Relaxed structures: P6/mmm ThNi2(10-10) on Fm-3m GdSb(100)

5 cells of ThNi2(10-10) on 4 of GdSb(100), with [2-423] along [011]; the film is strained by +4.8% and −3.1% in the plane and +0.5% along its normal. The learned potential PET-MAD placed the film on the substrate, for up to three pairs of terminations. DFT then relaxed up to 6 Å on each side of the interface, with the rest of the substrate held and the rest of the film rigid, and the same atoms of each slab alone.

The interface (16 Gd, 40 Ni, 16 Sb and 20 Th atoms), relaxed in r2SCAN+rVV10:
92
Lattice="8.8078 0 0 0 8.8078 0 0 0 38.4" pbc="T T F"
Sb 4.401 0.007 7.659
Sb 8.805 0.007 7.659
Sb 4.401 4.411 7.659
Sb 8.805 4.411 7.659
Gd 2.198 2.21 7.903
Gd 6.602 2.21 7.903
Gd 2.198 6.614 7.903
Gd 6.602 6.614 7.903
Gd 0.002 0.006 10.81
Gd 4.406 0.006 10.81
Gd 0.002 4.41 10.81
Gd 4.406 4.41 10.81
Sb 2.201 2.208 10.889
Sb 6.605 2.208 10.889
Sb 2.201 6.612 10.889
Sb 6.605 6.612 10.889
Sb 4.401 0.002 13.927
Sb 4.413 4.391 13.866
Sb 8.803 4.403 13.949
Sb 0.009 8.805 13.94
Gd 2.196 2.212 13.967
Gd 6.608 2.192 13.976
Gd 2.215 6.586 13.972
Gd 6.605 6.61 13.967
Gd 4.457 4.387 16.873
Gd 4.298 0.008 16.994
Gd 8.773 4.503 17.037
Gd 0.186 8.711 16.99
Sb 2.148 2.408 17.191
Sb 6.574 6.555 17.16
Sb 6.53 2.142 17.27
Sb 2.324 6.517 17.259
Ni 6.758 8.671 18.52
Ni 8.703 2.197 18.65
Ni 4.286 2.327 18.915
Ni 2.269 4.615 19.025
Ni 4.654 6.416 18.963
Ni 2.317 0.89 19.139
Ni 6.52 4.011 19.069
Ni 4.522 8.731 19.717
Ni 0.028 0.069 19.803
Ni 8.783 4.413 20.028
Th 7.36 6.527 20.446
Th 2.25 7.435 20.487
Th 6.431 1.389 20.691
Th 4.348 4.363 20.77
Th 1.214 2.418 20.995
Ni 3.632 1.505 21.281
Ni 5.027 7.122 21.425
Ni 1.753 5.159 21.505
Ni 6.991 3.785 21.576
Ni 8.729 8.72 22.14
Ni 5.189 2.623 22.937
Ni 0.004 4.412 22.89
Ni 2.014 0.705 22.978
Ni 3.478 6.083 22.972
Ni 6.735 7.844 22.962
Th 7.947 1.7 24.121
Th 2.662 3.461 24.121
Th 6.185 5.223 24.121
Th 0.9 6.984 24.121
Th 4.424 8.746 24.121
Ni 1.784 0.819 25.285
Ni 5.307 2.581 25.285
Ni 0.022 4.342 25.285
Ni 3.545 6.104 25.285
Ni 7.068 7.865 25.285
Ni 3.544 1.703 26.489
Ni 7.067 3.465 26.489
Ni 1.783 5.226 26.489
Ni 5.306 6.988 26.489
Ni 0.021 8.749 26.489
Th 6.183 0.816 27.569
Th 0.899 2.578 27.569
Th 4.422 4.339 27.569
Th 7.945 6.101 27.569
Th 2.66 7.862 27.569
Ni 3.544 1.701 28.827
Ni 7.067 3.462 28.827
Ni 1.782 5.224 28.827
Ni 5.305 6.985 28.827
Ni 0.021 8.747 28.827
Ni 1.786 0.812 30.222
Ni 5.309 2.574 30.222
Ni 0.025 4.335 30.222
Ni 3.548 6.097 30.222
Ni 7.071 7.858 30.222
Th 7.951 1.696 30.832
Th 2.666 3.457 30.832
Th 6.189 5.219 30.832
Th 0.905 6.98 30.832
Th 4.428 8.742 30.832

The strained slab of P6/mmm ThNi2(10-10) alone (40 Ni and 20 Th atoms), relaxed in r2SCAN+rVV10:
60
Lattice="8.8078 0 0 0 8.8078 0 0 0 25.6" pbc="T T F"
Ni 6.616 8.275 6.722
Ni 2.125 1.269 7.035
Ni 8.62 2.441 6.982
Ni 4.2 2.481 7.227
Ni 4.992 6.479 7.205
Ni 4.308 0.011 7.282
Ni 2.043 3.864 7.384
Ni 6.444 3.861 7.426
Ni 0.012 0.091 7.461
Th 2.257 7.527 8.279
Ni 8.661 4.351 8.377
Th 7.417 6.494 8.489
Th 6.442 1.279 8.611
Th 4.304 4.475 8.916
Th 1.209 2.248 9.2
Ni 3.696 1.241 9.284
Ni 4.937 7.549 9.395
Ni 1.727 5.285 9.52
Ni 6.906 3.682 9.88
Ni 8.736 8.614 9.923
Ni 5.032 2.527 10.935
Ni 0.041 4.433 10.943
Ni 3.482 6.293 10.937
Ni 2.02 0.497 10.993
Ni 6.779 7.875 10.968
Th 7.949 1.722 12.135
Th 2.664 3.483 12.135
Th 6.188 5.245 12.135
Th 0.903 7.007 12.135
Th 4.426 8.768 12.135
Ni 1.786 0.842 13.299
Ni 5.309 2.603 13.299
Ni 0.025 4.365 13.299
Ni 3.548 6.126 13.299
Ni 7.071 7.888 13.299
Ni 3.547 1.726 14.504
Ni 7.07 3.487 14.504
Ni 1.785 5.249 14.504
Ni 5.308 7.01 14.504
Ni 0.023 8.772 14.504
Th 6.186 0.839 15.583
Th 0.901 2.6 15.583
Th 4.424 4.362 15.583
Th 7.947 6.123 15.583
Th 2.663 7.885 15.583
Ni 3.546 1.723 16.841
Ni 7.069 3.485 16.841
Ni 1.785 5.246 16.841
Ni 5.308 7.008 16.841
Ni 0.023 8.769 16.841
Ni 1.789 0.834 18.236
Ni 5.312 2.596 18.236
Ni 0.027 4.357 18.236
Ni 3.55 6.119 18.236
Ni 7.073 7.88 18.236
Th 7.954 1.718 18.847
Th 2.669 3.48 18.847
Th 6.192 5.241 18.847
Th 0.907 7.003 18.847
Th 4.43 8.764 18.847

The interface (16 Gd, 40 Ni, 16 Sb and 20 Th atoms), relaxed in r2SCAN+rVV10:
92
Lattice="8.8078 0 0 0 8.8078 0 0 0 38.4" pbc="T T F"
Sb 4.401 0.007 7.163
Sb 8.805 0.007 7.163
Sb 4.401 4.411 7.163
Sb 8.805 4.411 7.163
Gd 2.198 2.21 7.407
Gd 6.602 2.21 7.407
Gd 2.198 6.614 7.407
Gd 6.602 6.614 7.407
Gd 0.002 0.006 10.314
Gd 4.406 0.006 10.314
Gd 0.002 4.41 10.314
Gd 4.406 4.41 10.314
Sb 2.201 2.208 10.393
Sb 6.605 2.208 10.393
Sb 2.201 6.612 10.393
Sb 6.605 6.612 10.393
Sb 4.418 0.002 13.424
Sb 8.793 0.017 13.427
Sb 0.017 4.399 13.427
Sb 4.394 4.415 13.42
Gd 2.208 2.193 13.467
Gd 6.603 2.223 13.466
Gd 2.19 6.632 13.457
Gd 6.621 6.593 13.462
Gd 4.247 4.463 16.434
Gd 4.567 8.762 16.442
Gd 8.693 0.057 16.462
Gd 0.122 4.363 16.461
Sb 2.128 6.694 16.633
Sb 2.268 2.058 16.701
Sb 6.545 2.361 16.692
Sb 6.694 6.529 16.657
Ni 6.229 4.5 18.202
Ni 2.563 8.71 18.192
Ni 0.054 6.652 18.428
Ni 7.029 1.133 18.799
Ni 1.794 3.337 18.785
Th 4.409 2.223 19.679
Th 2.611 5.851 19.764
Th 6.231 7.419 19.772
Th 0.83 0.522 19.972
Th 7.995 3.949 19.974
Ni 5.274 4.859 20.386
Ni 3.557 8.403 20.371
Ni 0.011 6.639 20.848
Ni 6.964 1.237 21.086
Ni 1.855 3.231 21.073
Ni 6.925 5.664 22.043
Ni 1.909 7.615 22.04
Ni 5.048 0.343 22.058
Ni 0.008 2.237 22.13
Ni 3.767 4.113 22.059
Th 4.413 6.637 23.208
Th 2.669 1.357 23.262
Th 6.153 3.112 23.263
Th 0.905 4.927 23.281
Th 7.92 8.352 23.283
Ni 5.293 0.475 24.407
Ni 0.008 2.236 24.407
Ni 3.531 3.998 24.407
Ni 7.054 5.759 24.407
Ni 1.77 7.521 24.407
Ni 7.055 1.358 25.62
Ni 1.77 3.12 25.62
Ni 5.293 4.881 25.62
Ni 0.008 6.643 25.62
Ni 3.532 8.404 25.62
Th 0.876 0.467 26.732
Th 4.399 2.229 26.732
Th 7.922 3.99 26.732
Th 2.637 5.752 26.732
Th 6.16 7.513 26.732
Ni 7.049 1.347 27.93
Ni 1.764 3.109 27.93
Ni 5.287 4.871 27.93
Ni 0.003 6.632 27.93
Ni 3.526 8.394 27.93
Ni 5.284 0.469 29.097
Ni 8.807 2.23 29.097
Ni 3.522 3.992 29.097
Ni 7.045 5.753 29.097
Ni 1.76 7.515 29.097
Th 2.627 1.334 30.291
Th 6.15 3.096 30.291
Th 0.866 4.857 30.291
Th 4.389 6.619 30.291
Th 7.912 8.38 30.291
Ni 5.262 0.44 31.338
Ni 8.785 2.202 31.338
Ni 3.501 3.963 31.338
Ni 7.024 5.725 31.338
Ni 1.739 7.487 31.338

The strained slab of P6/mmm ThNi2(10-10) alone (40 Ni and 20 Th atoms), relaxed in r2SCAN+rVV10:
60
Lattice="8.8078 0 0 0 8.8078 0 0 0 25.92" pbc="T T F"
Ni 5.609 3.968 6.513
Ni 2.698 8.08 6.545
Ni 0.431 6.76 6.749
Ni 6.846 1.791 6.758
Ni 1.595 3.05 6.812
Th 4.331 2.146 7.838
Th 2.625 5.704 7.845
Th 0.783 0.48 7.855
Th 7.961 3.997 7.872
Th 6.154 7.486 7.864
Ni 5.233 5.015 8.538
Ni 3.559 8.391 8.667
Ni 7.038 1.18 8.949
Ni 8.73 6.611 8.982
Ni 1.818 3.133 9.075
Ni 5.208 0.371 10.127
Ni 8.765 2.204 10.142
Ni 3.706 4.072 10.098
Ni 6.884 5.707 10.107
Ni 1.806 7.552 10.091
Th 2.664 1.362 11.283
Th 6.166 3.111 11.29
Th 0.884 4.888 11.299
Th 4.392 6.647 11.26
Th 7.929 8.368 11.297
Ni 5.309 0.487 12.446
Ni 0.024 2.249 12.446
Ni 3.547 4.01 12.446
Ni 7.071 5.772 12.446
Ni 1.786 7.533 12.446
Ni 7.071 1.371 13.659
Ni 1.786 3.132 13.659
Ni 5.309 4.894 13.659
Ni 0.025 6.655 13.659
Ni 3.548 8.417 13.659
Th 0.892 0.48 14.771
Th 4.415 2.241 14.771
Th 7.938 4.003 14.771
Th 2.654 5.765 14.771
Th 6.177 7.526 14.771
Ni 7.065 1.36 15.969
Ni 1.781 3.122 15.969
Ni 5.304 4.883 15.969
Ni 0.019 6.645 15.969
Ni 3.542 8.406 15.969
Ni 5.3 0.481 17.136
Ni 0.015 2.243 17.136
Ni 3.538 4.004 17.136
Ni 7.061 5.766 17.136
Ni 1.777 7.527 17.136
Th 2.643 1.346 18.329
Th 6.167 3.108 18.329
Th 0.882 4.87 18.329
Th 4.405 6.631 18.329
Th 7.928 8.393 18.329
Ni 5.278 0.453 19.377
Ni 8.801 2.215 19.377
Ni 3.517 3.976 19.377
Ni 7.04 5.738 19.377
Ni 1.755 7.499 19.377

The interface (16 Gd, 40 Ni, 16 Sb and 20 Th atoms), relaxed in r2SCAN+rVV10:
92
Lattice="8.8078 0 0 0 8.8078 0 0 0 38.4" pbc="T T F"
Sb 4.401 0.007 6.856
Sb 8.805 0.007 6.856
Sb 4.401 4.411 6.856
Sb 8.805 4.411 6.856
Gd 2.198 2.21 7.1
Gd 6.602 2.21 7.1
Gd 2.198 6.614 7.1
Gd 6.602 6.614 7.1
Gd 0.002 0.006 10.008
Gd 4.406 0.006 10.008
Gd 0.002 4.41 10.008
Gd 4.406 4.41 10.008
Sb 2.201 2.208 10.086
Sb 6.605 2.208 10.086
Sb 2.201 6.612 10.086
Sb 6.605 6.612 10.086
Gd 6.609 2.205 13.099
Sb 0.015 4.42 13.14
Sb 4.393 4.417 13.133
Gd 2.206 6.61 13.13
Sb 0.019 8.802 13.133
Sb 4.399 8.797 13.144
Gd 2.208 2.204 13.187
Gd 6.611 6.608 13.185
Gd 0.029 0.075 16.141
Sb 6.616 2.205 16.14
Gd 4.391 4.33 16.141
Gd 8.721 4.43 16.177
Gd 4.514 8.783 16.187
Sb 6.615 6.604 16.341
Sb 2.211 2.202 16.353
Sb 2.21 6.606 17.095
Th 2.915 0.52 19.313
Th 6.609 2.199 19.282
Th 1.496 3.879 19.311
Th 4.933 5.887 19.298
Th 8.288 7.323 19.298
Ni 5.593 8.462 19.625
Ni 7.628 4.751 19.658
Ni 0.389 1.186 19.92
Ni 4.019 3.212 19.91
Ni 2.21 6.607 19.916
Ni 7.316 0.291 21.303
Ni 5.892 4.081 21.304
Ni 0.462 5.632 21.335
Ni 3.981 7.568 21.33
Ni 2.207 2.196 21.366
Th 4.845 1.328 22.544
Th 8.391 3.049 22.542
Th 3.128 4.852 22.533
Th 1.306 8.335 22.535
Th 6.621 6.59 22.598
Ni 7.51 0.431 23.646
Ni 5.739 3.943 23.649
Ni 2.222 2.186 23.7
Ni 0.467 5.708 23.671
Ni 3.975 7.473 23.668
Ni 0.459 1.306 24.898
Ni 3.982 3.067 24.898
Ni 7.506 4.829 24.898
Ni 2.221 6.59 24.898
Ni 5.744 8.352 24.898
Th 3.099 0.422 26.06
Th 6.622 2.183 26.06
Th 1.337 3.945 26.06
Th 4.861 5.707 26.06
Th 8.384 7.468 26.06
Ni 0.454 1.298 27.185
Ni 3.977 3.06 27.185
Ni 7.5 4.822 27.185
Ni 2.216 6.583 27.185
Ni 5.739 8.345 27.185
Ni 7.499 0.42 28.298
Ni 2.214 2.181 28.298
Ni 5.737 3.943 28.298
Ni 0.453 5.705 28.298
Ni 3.976 7.466 28.298
Th 4.861 1.296 29.661
Th 8.384 3.058 29.661
Th 3.099 4.82 29.661
Th 6.623 6.581 29.661
Th 1.338 8.343 29.661
Ni 7.507 0.411 30.573
Ni 2.222 2.172 30.573
Ni 5.745 3.934 30.573
Ni 0.461 5.695 30.573
Ni 3.984 7.457 30.573
Ni 0.458 1.296 31.638
Ni 3.981 3.058 31.638
Ni 7.505 4.819 31.638
Ni 2.22 6.581 31.638
Ni 5.743 8.343 31.638

The strained slab of P6/mmm ThNi2(10-10) alone (40 Ni and 20 Th atoms), relaxed in r2SCAN+rVV10:
60
Lattice="8.8078 0 0 0 8.8078 0 0 0 25.6" pbc="T T F"
Th 3.104 0.422 6.644
Th 6.629 2.184 6.644
Th 1.343 3.945 6.644
Th 4.867 5.708 6.644
Th 8.39 7.469 6.643
Ni 0.462 1.302 7.152
Ni 3.985 3.064 7.163
Ni 7.509 4.827 7.156
Ni 2.225 6.587 7.157
Ni 5.747 8.35 7.16
Ni 7.509 0.425 8.638
Ni 2.219 2.182 8.637
Ni 5.747 3.948 8.638
Ni 0.461 5.708 8.637
Ni 3.984 7.469 8.638
Th 4.868 1.306 9.857
Th 8.391 3.068 9.858
Th 3.106 4.829 9.858
Th 6.63 6.591 9.858
Th 1.344 8.352 9.858
Ni 7.514 0.427 10.989
Ni 2.229 2.189 10.989
Ni 5.752 3.95 10.989
Ni 0.468 5.712 10.989
Ni 3.991 7.473 10.989
Ni 0.467 1.309 12.208
Ni 3.99 3.071 12.208
Ni 7.513 4.832 12.208
Ni 2.229 6.594 12.208
Ni 5.752 8.355 12.208
Th 3.107 0.425 13.37
Th 6.63 2.187 13.37
Th 1.345 3.948 13.37
Th 4.869 5.71 13.37
Th 8.392 7.471 13.37
Ni 0.462 1.302 14.495
Ni 3.985 3.063 14.495
Ni 7.508 4.825 14.495
Ni 2.224 6.586 14.495
Ni 5.747 8.348 14.495
Ni 7.507 0.423 15.608
Ni 2.222 2.185 15.608
Ni 5.745 3.946 15.608
Ni 0.461 5.708 15.608
Ni 3.984 7.469 15.608
Th 4.869 1.3 16.971
Th 8.392 3.061 16.971
Th 3.107 4.823 16.971
Th 6.63 6.584 16.971
Th 1.346 8.346 16.971
Ni 7.515 0.414 17.883
Ni 2.23 2.175 17.883
Ni 5.753 3.937 17.883
Ni 0.468 5.698 17.883
Ni 3.991 7.46 17.883
Ni 0.466 1.3 18.948
Ni 3.989 3.061 18.948
Ni 7.512 4.823 18.948
Ni 2.228 6.584 18.948
Ni 5.751 8.346 18.948
